Relaxed surfaces of PbGe5Be6P12 (P1)

Miller indices refer to the conventional cell with roughly a = 10.5 Å, b = 15.7 Å, c = 6.4 Å, alpha = 65.9°, beta = 65.9°, gamma = 90.0°. A slab's termination, or an adsorbate's site, needn't be the most stable one. Unless it was free, the lattice is the bulk crystal's, which may come from another functional.

A (110) slab (24 Be, 20 Ge, 48 P and 4 Pb atoms), relaxed in r2SCAN with the first 38 atoms held:
96
Lattice="6.4296 0 0 -2.1225 18.753 0 0 0 28.5125" pbc="T T F"
P 5.261 4.044 11.537
P 2.126 2.122 11.617
Ge 3.158 7.7 11.694
P 2.07 5.645 12.048
Ge -0.045 9.502 11.952
Be 3.179 11.298 12.218
P 5.368 7.451 12.439
Be -0.058 13.161 12.496
P 2.131 9.461 12.824
Ge 3.197 14.966 12.808
P -1.169 11.306 12.927
P 2.046 12.962 13.004
Ge -0.039 16.789 13.138
Be 3.171 18.555 13.455
P -1.053 14.747 13.646
Be 2.08 1.632 13.752
Pb 5.309 3.531 14.039
P 2.15 16.705 13.968
P -1.189 18.57 14.135
P 4.1 1.31 14.425
Ge 2.111 5.375 14.377
Be 5.3 7.243 14.62
P 1.264 3.277 14.914
Be 2.063 8.95 14.943
Ge -1.126 10.819 15.221
P 4.233 5.491 15.278
P 0.929 7.139 15.333
Pb 2.092 12.663 15.54
P 4.151 8.819 15.563
Be -1.105 14.559 15.833
P 0.978 10.424 16.075
Be 2.096 16.372 16.139
P 4.496 12.649 16.405
Ge -1.132 18.145 16.433
P 0.899 14.644 16.621
Ge 4.187 1.21 16.737
P 4.158 16.141 16.798
Be 1.03 3.053 17.058
P 3.911 15.113 7.433
P 1.669 15.3 7.599
Pb 4.296 6.409 7.73
Ge 1.104 4.429 7.788
Ge 2.045 17.478 7.753
Be 0.977 0.478 7.976
P 4.257 17.337 8.06
P 3.061 0.673 8.183
Be 4.254 2.467 8.254
P -0.068 2.286 8.392
P 3.196 4.155 8.833
Ge 0.989 11.912 8.847
P 0.139 6.168 9.129
Be 1.044 8.075 9.18
P 3.134 8.218 9.429
Be 4.245 10.029 9.477
P -0.067 9.867 9.635
Ge 4.262 13.83 9.562
P 3.156 11.773 9.933
Be 1.107 15.424 9.92
P 0.023 13.593 10.321
Be 4.244 17.302 10.281
Ge 3.147 0.332 10.576
P 3.125 15.532 10.643
Ge -0.047 2.179 10.73
P -0.078 17.054 10.805
Be 3.143 4.008 11.005
P 5.358 0.153 11.306
Be -0.003 5.868 11.292
Be 4.23 4.912 17.357
P -0.053 1.181 17.476
P 3.138 3.067 17.635
Ge 1.001 6.613 17.608
P 0.9 18.138 17.613
Ge 4.167 8.562 17.917
P -0.12 4.621 17.962
Be 0.996 10.314 18.315
Be 4.197 12.097 18.365
P 3.171 6.493 18.482
P -0.051 8.407 18.732
P 3.102 10.334 18.945
Ge 0.927 13.938 18.901
P -0.166 11.906 19.159
Ge 4.297 15.745 19.165
Be -0.028 0.527 19.542
P 3.199 13.693 19.464
P 2.226 0.246 19.596
Ge 3.317 2.382 19.854
Be 1.138 17.206 20.009
P 3.203 17.509 20.068
Ge 0.028 4.167 20.286
Be -0.554 7.185 20.299
P -0.08 15.494 20.25
Be 3.485 5.556 20.417
P 5.468 2.112 20.708
P 2.204 3.983 21.144
Pb 4.306 11.713 21.11
P 5.298 5.767 21.54

A (110) slab (24 Be, 20 Ge, 48 P and 4 Pb atoms), relaxed in r2SCAN with the first 41 atoms held:
96
Lattice="6.4296 0 0 -2.1225 18.753 0 0 0 29.1408" pbc="T T F"
P 5.343 0.168 11.631
Be 0.011 5.862 11.677
P 5.261 4.044 11.875
P 2.126 2.122 11.956
Ge 3.158 7.7 12.032
Ge -0.045 9.502 12.29
P 2.07 5.645 12.387
Be 3.179 11.298 12.557
P 5.368 7.451 12.777
Be -0.058 13.161 12.835
Ge 3.197 14.966 13.146
P 2.131 9.461 13.162
P -1.169 11.306 13.265
P 2.046 12.962 13.343
Ge -0.039 16.789 13.477
Be 3.171 18.555 13.793
P -1.053 14.747 13.984
Be 2.08 1.632 14.091
P 2.15 16.705 14.306
Pb 5.309 3.531 14.377
P -1.189 18.57 14.473
Ge 2.111 5.375 14.716
P 4.1 1.31 14.763
Be 5.3 7.243 14.958
P 1.264 3.277 15.252
Be 2.063 8.95 15.281
P 4.233 5.491 15.616
Ge -1.126 10.819 15.559
P 0.929 7.139 15.671
P 4.151 8.819 15.901
Pb 2.092 12.663 15.878
Be -1.105 14.559 16.171
P 0.978 10.424 16.413
Be 2.096 16.372 16.477
P 4.496 12.649 16.744
Ge -1.132 18.145 16.771
P 0.899 14.644 16.959
Ge 4.187 1.21 17.075
P 4.158 16.141 17.137
Be 1.03 3.053 17.396
P 1.059 17.925 17.573
Pb -1.546 15.073 7.247
P 1.166 15.378 7.961
Pb 4.27 6.441 8.05
Ge 1.972 17.417 8.082
Be 0.889 0.624 8.337
Ge 1.057 4.482 8.3
P 4.228 17.519 8.313
P 3.021 0.685 8.533
Be 4.186 2.484 8.61
P -0.124 2.427 8.755
P 3.182 4.211 9.179
Ge 1.036 11.941 9.37
P 0.084 6.246 9.504
Be 1.048 8.118 9.529
P 3.132 8.223 9.765
Be 4.238 10.026 9.832
Ge 4.325 13.793 9.773
P -0.07 9.887 9.979
Be 1.096 15.448 10.227
P 3.209 11.774 10.323
Be 4.234 17.311 10.549
P 0.03 13.613 10.729
Ge 3.135 0.329 10.896
P 3.163 15.487 10.914
Ge -0.052 2.184 11.089
P -0.097 17.062 11.159
Be 3.137 4.006 11.362
Be 4.227 4.804 17.743
P -0.02 1.188 17.849
Ge 0.852 6.625 17.881
P 3.101 3.006 18.043
Ge 4.096 8.501 18.185
P -0.136 4.598 18.365
P 3.034 6.485 18.674
Be 0.989 10.179 18.659
Be 4.497 12.567 18.895
P -0.18 8.4 19.005
Ge 1.091 14.02 19.219
P -0.002 11.97 19.347
Ge 4.34 15.76 19.493
P 2.866 9.629 19.778
Be 1.083 17.495 19.808
Be 0.025 0.716 20.014
P 3.248 13.786 20.079
P 3.183 17.664 20.052
P 2.134 0.512 20.271
Ge 3.343 2.504 20.352
P 0.034 15.702 20.422
P 2.455 7.523 20.594
Ge 0.102 4.278 20.735
Be 0.265 7.333 20.754
P 5.487 2.241 21.203
Be 3.592 5.884 21.392
P 2.294 4.179 21.549
P 5.603 6.026 21.886

A (010) slab (24 Be, 20 Ge, 48 P and 4 Pb atoms), relaxed in r2SCAN with the first 38 atoms held:
96
Lattice="9.8067 0 0 2.8456 12.5404 0 0 0 28.4072" pbc="T T F"
P 2.097 0.63 11.822
P 7.697 3.75 11.829
P 3.52 6.9 11.822
P 9.12 10.02 11.829
Be 0.065 0.027 12.261
Be 5.612 3.203 12.257
Be 1.487 6.297 12.261
Be 7.035 9.473 12.257
P 5.389 1.095 12.742
P 6.812 7.366 12.742
P 1.363 4.211 12.871
P 2.786 10.481 12.871
Be 9.185 3.466 13.418
Be 10.608 9.736 13.418
Be 3.49 0.365 13.469
Be 4.913 6.636 13.469
P 9.372 1.368 13.876
P 4.975 4.487 13.931
P 10.795 7.639 13.876
P 6.398 10.757 13.931
Pb 7.039 0.674 14.645
Ge 2.848 3.816 14.638
Pb 8.462 6.944 14.645
Ge 4.271 10.086 14.638
P 2.979 1.556 15.246
P 8.554 4.458 15.228
P 4.401 7.826 15.246
P 9.977 10.728 15.228
Ge 0.788 1 15.818
Ge 6.328 4.136 15.816
Ge 2.211 7.27 15.818
Ge 7.751 10.406 15.816
P 2.106 5.027 16.497
P 3.528 11.297 16.497
P 6.231 2 16.677
P 7.654 8.27 16.677
Be 9.845 4.397 16.96
Be 11.268 10.667 16.96
P 3.94 4.509 6.972
P 4.812 9.486 7.341
P 6.969 2.738 7.968
Be 2.419 3.589 7.951
Be 5.945 4.556 7.973
Be 3.269 8.274 7.992
P 8.418 8.936 8.017
P 4.268 11.584 7.979
P 2.873 6.085 8.163
Be 8.078 10.872 8.263
Be 6.307 8.661 8.724
Be 5.189 2.25 8.993
P 6.3 6.365 9.123
Be 12.297 11.481 9.12
P 4.831 0.097 9.236
Be 10.888 5.387 9.197
P 0.826 3.261 9.273
P 11.894 9.42 9.322
Ge 8.292 2.588 9.823
Ge 9.72 8.825 9.906
Ge 5.523 11.869 9.926
Ge 4.251 5.749 10.014
P 8.529 0.316 10.497
P 4.327 3.459 10.547
P 9.879 6.593 10.587
P 5.788 9.66 10.587
Ge 7.655 5.969 11.041
Ge 3.583 9.133 11.14
Ge 9.144 12.254 11.083
Ge 2.164 2.857 11.162
Be 4.233 1.387 16.984
Be 5.655 7.66 16.982
P 5.587 5.539 17.45
P 7.012 11.807 17.455
P 9.736 2.279 17.593
P 11.157 8.549 17.592
Be 3.64 4.95 18.038
Be 5.062 11.224 18.039
Be 7.723 1.556 18.244
Be 9.144 7.828 18.244
P 3.482 2.84 18.482
P 4.904 9.113 18.481
P 9.155 5.653 18.722
P 10.578 11.922 18.724
Ge 6.933 4.967 19.253
Ge 8.356 11.239 19.258
Ge 1.422 2.232 19.418
Ge 2.844 8.503 19.417
P 3.408 6.189 19.846
P 4.832 12.46 19.849
Ge 4.933 1.965 19.938
Ge 6.356 8.236 19.935
P 7.063 2.734 20.083
P 8.485 9.004 20.084
P 5.482 6.266 20.816
P 6.904 12.538 20.823
Pb 10.74 4.806 20.867
Pb 12.164 11.077 20.868

A (1-10) slab (24 Be, 20 Ge, 48 P and 4 Pb atoms), relaxed in r2SCAN with the first 49 atoms held:
96
Lattice="6.4296 0 0 2.2177 15.5747 0 0 0 31.5887" pbc="T T F"
Be 6.451 10.546 11.461
P 2.109 9.924 11.583
Ge 3.208 1.316 11.877
P 5.399 0.493 11.988
Ge 2.175 7.674 12.215
P 4.343 6.815 12.506
Be 7.566 13.971 12.557
P 3.218 13.323 12.842
P 6.318 3.914 12.857
Be 4.298 4.659 12.89
P 5.366 10.08 13.26
Ge 3.262 11.02 13.29
Ge 6.405 1.747 13.669
P 2.175 1.007 13.957
Be 5.35 8.058 14.001
P 7.478 7.641 14.244
P 6.434 13.899 14.396
Be 4.33 14.444 14.38
Pb 1.097 5.137 14.75
P 3.482 4.233 14.858
Pb 6.48 11.448 15.112
P 2.455 10.646 15.438
Be 3.247 2.173 15.491
P 5.33 1.575 15.749
Be 2.229 8.534 15.84
P 4.288 7.796 15.917
Ge 7.584 14.863 16.164
P 3.334 14.006 16.29
Ge 4.329 5.547 16.58
P 6.451 4.763 17.038
Be 3.282 11.92 16.971
P 2.09 1.951 17.349
Be 6.427 2.62 17.328
P 5.287 11.227 17.358
P 7.586 8.143 17.732
Ge 5.376 8.926 17.67
Ge 4.349 15.271 17.97
P 6.537 14.475 18.217
Be 1.088 6.054 18.393
P 3.146 5.357 18.577
P 2.116 11.65 18.805
Be 6.484 12.347 18.76
Ge 3.208 3.067 19.07
P 5.391 2.229 19.211
Ge 2.173 9.393 19.429
Be 5.341 0.096 19.72
P 4.349 8.575 19.733
P 3.198 15.051 19.999
Be 4.28 6.425 20.091
P 6.605 11.891 7.242
P 3.164 2.609 7.835
Be 4.715 12.182 7.898
Ge 1.363 4.076 7.987
P 2.364 8.887 8.011
Ge 6.841 9.857 8.321
P 7.602 15.433 8.315
P 4.306 6.097 8.643
Be 3.501 0.675 8.699
Be 2.367 6.974 8.957
Ge 7.485 13.275 8.991
P 3.21 12.277 9.24
Ge 4.32 3.879 9.364
P 6.475 2.983 9.559
Be 3.196 10.118 9.697
P 5.281 9.44 9.938
Be 6.359 0.843 10.015
P 2.039 0.189 10.171
Ge 5.35 7.14 10.411
P 1.127 6.352 10.582
Ge 4.378 13.534 10.848
Be 1.099 4.194 11.09
P 6.542 12.708 11.085
P 3.157 3.602 11.41
P 6.362 5.796 20.127
P 5.432 11.933 20.52
Ge 3.259 12.767 20.462
Ge 6.459 3.583 20.808
P 2.212 2.738 21.168
Be 5.36 9.883 21.201
P 7.404 9.114 21.496
Be 2.164 0.542 21.587
P 6.457 15.4 21.658
Ge 0.992 6.741 21.935
P 3.235 6.253 22.036
Be 3.438 4.207 22.17
Ge 6.305 13.124 22.29
P 2.088 12.359 22.472
Be 2.417 10.276 22.553
P 5.408 3.793 22.876
P 4.406 10.082 23.143
P 3.294 15.486 23.304
Be 3.513 13.446 23.586
P 6.413 5.608 23.795
Pb 5.187 1.072 23.993
P 5.072 12.063 24.067
Pb 4.246 7.366 24.299

A (232) slab (48 Be, 40 Ge, 96 P and 8 Pb atoms), relaxed in r2SCAN with the first 96 atoms held:
192
Lattice="9.8067 0 0 -4.1188 29.1248 0 0 0 24.442" pbc="T T F"
P 6.232 15.475 10.236
P 1.196 24.118 10.237
P 3.504 1.101 10.28
P 4.089 4.827 10.306
P 7.707 5.963 10.286
P 8.325 9.676 10.289
P 2.13 10.771 10.301
P 2.696 14.519 10.271
P 6.834 19.573 10.257
P 0.774 20.45 10.326
P 5.179 25.284 10.27
P 5.574 29.117 10.341
P 7.091 2.404 10.443
P 1.482 7.192 10.425
P 0.321 16.863 10.437
P 3.533 18.261 10.445
P 4.294 21.815 10.45
P -2.096 23.109 10.445
P -1.215 26.656 10.448
P 2.038 28.153 10.394
P 4.851 8.549 10.461
P -0.74 13.389 10.451
P 0.63 3.707 10.668
P 5.708 12.015 10.668
Be 7.661 0.396 11.102
Ge 4.888 2.792 11.13
Be 8.345 4.06 11.139
Ge 5.574 6.433 11.135
Ge -0.707 7.641 11.13
Be 2.767 8.819 11.101
Ge 0.003 11.278 11.133
Ge 3.482 12.498 11.133
Be 0.735 14.865 11.125
Ge 4.183 16.11 11.123
Pb -2.088 17.344 11.143
Be 1.482 18.546 11.141
Be 4.887 19.84 11.139
Ge -1.366 21.004 11.115
Ge 2.092 22.181 11.144
Be 5.678 23.375 11.142
Be -0.704 24.629 11.132
Pb 2.846 25.845 11.142
Ge -3.405 27.062 11.134
Be 0.019 28.325 11.118
Ge 1.405 1.574 11.171
Be 2.105 5.214 11.174
Be 6.34 10.008 11.151
Be 7 13.671 11.18
P 7.58 0.091 13.261
P 8.182 4.19 13.282
P 2.544 8.735 13.262
P 6.527 9.901 13.296
P 0.733 14.843 13.306
P 1.318 18.569 13.332
P 4.936 19.705 13.312
P 5.554 23.418 13.315
P -0.641 24.513 13.326
P -0.075 28.26 13.297
P 2.122 5.067 13.352
P 3.386 12.77 13.42
P 6.922 13.733 13.367
P 1.669 1.48 13.463
P 4.881 2.877 13.471
P 5.642 6.432 13.476
P -0.748 7.726 13.471
P 0.133 11.273 13.474
P 4.32 16.146 13.469
P -1.289 20.933 13.45
P 2.081 22.291 13.487
P -3.511 27.131 13.477
P -2.141 17.449 13.694
P 2.937 25.757 13.694
Ge 5.531 0.726 14.149
Ge -0.018 5.621 14.14
Be 1.367 12.941 14.144
Be 4.89 14.138 14.128
Be -0.004 22.56 14.127
Pb 9.066 1.961 14.169
Be 2.83 3.163 14.167
Be 6.235 4.456 14.164
Ge 3.44 6.798 14.169
Be 7.026 7.992 14.168
Be 0.644 9.246 14.157
Pb 4.194 10.462 14.168
Ge 7.749 11.679 14.16
Ge -1.365 15.315 14.197
Ge 2.117 16.534 14.156
Be 5.575 17.802 14.165
Be -0.666 18.956 14.2
Ge 2.803 20.174 14.161
Ge 6.329 21.383 14.155
Be 3.569 23.75 14.177
Ge -2.768 25.02 14.159
Ge 0.711 26.24 14.159
Be 4.229 27.412 14.206
Be -2.036 28.606 14.151
P 0.514 6.414 6.784
P 4.508 10.833 7.043
P 2.558 17.1 7.021
P 1.099 26.778 7.038
P 6.015 1.302 7.085
P 9.446 2.222 7.128
P 3.959 7.319 7.086
P -1.261 12.006 7.078
P -0.85 15.83 7.067
P 3.224 20.639 7.163
P -3.054 21.781 7.212
P -2.462 25.534 7.173
P 7.507 8.673 7.253
P 6.175 18.352 7.252
Be 8.342 6.803 7.385
Be 6.974 16.462 7.437
P 3.956 24.373 7.395
Be 1.933 24.875 7.49
Be 4.927 5.638 7.817
Be 3.4 15.369 7.774
Be 4.189 1.817 7.92
Be 2.773 11.546 7.923
Be 1.365 21.198 7.911
Ge 3.989 18.598 8.039
P 4.824 27.888 7.988
Pb 1.037 4.185 8.054
Ge 1.889 7.716 8.119
Ge 5.335 8.873 8.062
Pb 6.177 12.468 8.057
Ge 0.534 17.374 8.147
Ge 4.595 22.246 8.079
Be 5.381 25.799 8.129
Ge -0.95 27.052 8.142
Ge 2.477 28.341 8.077
P 2.661 0.361 8.197
Be 0.386 0.508 8.185
Ge 7.442 2.803 8.162
P 3.738 3.968 8.223
P 7.074 5.29 8.192
Be -1.002 10.137 8.211
P 1.293 10.069 8.228
P 2.181 13.69 8.205
Ge -0.269 13.814 8.16
P 5.562 15.081 8.16
P -0.128 19.741 8.239
Be -2.473 19.915 8.191
P 0.668 23.312 8.184
Ge -1.782 23.496 8.159
P 2.76 3.17 16.329
P 6.248 4.377 16.323
P 6.938 7.977 16.33
P 4.799 13.977 16.279
P 5.52 17.806 16.348
P 0.568 9.112 16.387
P 1.347 12.906 16.391
P -0.091 22.624 16.371
P 3.601 23.785 16.365
P 4.151 27.376 16.438
P -2.006 28.69 16.405
P 5.579 0.8 16.486
P -0.022 5.585 16.476
P 3.46 6.814 16.502
P 7.633 11.662 16.494
P -1.234 15.232 16.528
P 2.139 16.522 16.495
P -0.8 18.791 16.451
P 2.87 20.157 16.542
P 6.276 21.404 16.497
P -2.704 25.02 16.496
P 0.663 26.418 16.5
Be 6.896 2.437 16.731
Be 0.761 3.611 16.737
Be 1.386 7.173 16.666
Be 4.906 8.33 16.745
Be 5.545 12.104 16.728
Be -0.719 13.194 16.681
Be 0.084 16.861 16.686
Be 3.508 18.115 16.68
Ge 0.59 20.516 16.709
Be 4.217 21.849 16.684
Be -2.14 22.969 16.665
Be -1.414 26.687 16.676
Be 2.11 27.945 16.672
Ge 2.035 10.787 16.756
Ge 5.61 29.056 16.792
P 9.016 2.113 16.881
P 4.287 10.374 16.896
Ge 4.173 4.722 17.523
Ge 7.602 5.967 17.523
Ge 3.438 1.255 17.586
Ge 8.248 9.571 17.559
Ge 2.849 14.431 17.558
Ge 6.868 19.329 17.564
Ge 4.97 25.322 17.564
Pb 6.214 15.66 17.83
Pb 1.477 24.234 17.907

A (231) slab (36 Be, 30 Ge, 72 P and 6 Pb atoms), relaxed in r2SCAN with the first 48 atoms held:
144
Lattice="12.8615 0 0 -6.3521 18.1625 0 0 0 24.1718" pbc="T T F"
P -2.118 14.22 10.91
P 0.062 2.15 11.086
P 6.495 2.239 11.075
Be 2.162 6.041 11.119
P 8.85 8.146 11.103
P 2.232 8.243 11.071
P 4.418 14.338 11.072
Ge -4.242 15.125 11.138
Be 6.408 0.063 11.187
Ge 4.293 3.035 11.168
Ge 10.754 3.043 11.164
Be 8.632 6.001 11.175
Ge 0.048 9.076 11.17
Pb 6.475 9.078 11.179
P -0.01 11.414 11.249
Be -2.122 12.062 11.188
Be 4.334 12.17 11.17
Ge 2.226 15.112 11.214
Be -6.299 18.126 11.193
P 4.249 5.369 11.264
P 10.701 5.367 11.256
P 6.416 11.633 11.265
P -4.217 17.468 11.273
P 2.059 17.421 11.437
P 0.94 5.32 12.766
P 7.507 5.358 12.923
P 3.219 11.419 12.889
P 5.391 17.471 12.932
P -1.078 17.682 12.935
Be 3.193 0.066 13.037
Ge 1.049 3.015 13.004
Ge 7.528 3.026 13.019
Be 5.41 5.981 13.024
Be -1.074 6.065 13.003
Ge -3.124 9.068 13.043
Ge 3.242 9.09 13.013
P -3.21 11.418 12.975
Be 1.149 12.051 12.998
Be 7.571 12.153 13.006
Pb -1.008 15.127 13.025
Ge 5.442 15.137 13.024
P 3.251 2.239 13.108
P 9.714 2.183 13.073
P -0.94 8.257 13.131
P 1.366 14.189 13.147
P 7.639 14.338 13.125
Be 3.3 18.141 13.062
P 5.343 8.126 13.262
P 2.121 17.234 7.095
P -2.013 14.839 7.213
P 4.395 5.185 7.337
P 10.846 5.37 7.335
P 2.248 8.369 7.293
P 0.43 11.241 7.285
P -4.055 17.499 7.329
P 6.488 2.372 7.366
P 0.04 2.456 7.352
P 8.648 8.5 7.367
P 6.556 11.342 7.38
P 4.338 14.514 7.365
Pb -1.857 12.383 7.65
Ge 6.62 0.197 7.829
Ge 0.297 0.32 7.884
Be 4.583 3.118 7.918
Be 11.014 3.286 7.886
Ge 2.415 6.232 7.861
Ge 8.831 6.36 7.891
Be 0.406 9.172 7.891
Be 6.721 9.235 7.874
Ge 4.563 12.379 7.913
Be 2.388 15.23 7.866
Be -3.934 15.412 7.856
P 5.219 8.346 9.045
P 9.565 2.55 9.216
P -1.051 8.4 9.226
Be 3.189 9.02 9.229
P 7.533 14.465 9.174
Be -1.062 15.117 9.214
Be 5.447 15.051 9.231
Ge 3.246 0.011 9.338
P 3.156 2.331 9.262
Be 1.058 2.954 9.291
Be 7.456 3.051 9.271
Ge 5.351 6.043 9.276
Ge -1.025 6.067 9.315
Be 9.706 8.992 9.281
Ge 1.157 12.084 9.323
Ge 7.579 12.129 9.31
P 1.041 14.427 9.29
Pb 3.276 18.149 9.252
P 1.114 5.14 9.384
P 7.527 5.223 9.4
P 3.312 11.214 9.433
P 5.655 17.213 9.391
P -3.19 11.147 9.498
P -0.96 17.29 9.451
P 10.777 5.155 14.742
P 6.471 11.176 14.674
P 4.531 5.076 14.834
P 0.079 11.247 14.78
Ge 4.358 12.101 14.832
P -4.194 17.306 14.777
P 2.245 17.265 14.812
Ge 0 0.014 14.865
Ge 6.458 0.03 14.881
P -0.079 2.341 14.927
Be 4.31 2.924 14.944
Be 10.694 2.977 14.879
Pb 2.163 6.041 14.95
Ge 8.637 6.056 14.86
P 8.552 8.385 14.941
Be 6.426 9.008 14.943
Be -0.003 9.073 14.941
Be 2.255 15.062 14.943
P 6.41 2.35 14.969
P 2.096 8.605 14.99
Ge -2.096 12.063 14.962
P 4.336 14.442 14.957
Be -4.309 15.134 14.992
P -2.275 14.38 15.164
Ge 3.449 0.272 16.289
Ge 9.86 0.31 16.28
Be 1.293 3.112 16.345
Be 7.81 3.234 16.289
Ge 5.711 6.324 16.349
Be -2.846 9.13 16.295
Be 3.573 9.315 16.314
Ge 1.375 12.389 16.295
Be -0.756 15.27 16.318
Be 5.666 15.374 16.317
Ge -0.836 6.205 16.358
Pb 7.762 12.368 16.575
P 3.246 2.402 16.843
P 9.701 2.451 16.816
P -0.957 8.37 16.841
P 3.404 11.411 16.834
P 1.173 14.529 16.83
P -0.915 17.383 16.802
P 5.496 17.46 16.824
P 7.716 5.321 16.866
P 5.446 8.466 16.896
P -2.841 11.163 16.971
P 7.569 14.83 16.975
P 1.019 5.106 17.109
